Relaxed structures from a DFT study of gaseous CrO2Cl; name: chlorodioxochromium

They can include metastable forms and fragments. An ion may have rearranged or come apart. Learned potentials proposed many of the starting structures.

The cation of CrO2Cl (1 Cl, 1 Cr and 2 O atoms, charge +1, singlet), relaxed in ωB97X-D3(BJ):
4
pbc="F F F"
Cr 0.19 -0.024 -0.366
O -0.71 -1.236 -0.463
O -0.652 1.212 -0.593
Cl 1.173 0.048 1.422

The anion of CrO2Cl (1 Cl, 1 Cr and 2 O atoms, charge -1, triplet), relaxed in ωB97X-D3(BJ):
4
pbc="F F F"
Cr -0.141 -0.002 -0.148
O -0.67 -1.44 -0.618
O -0.611 1.413 -0.733
Cl 1.422 0.029 1.499
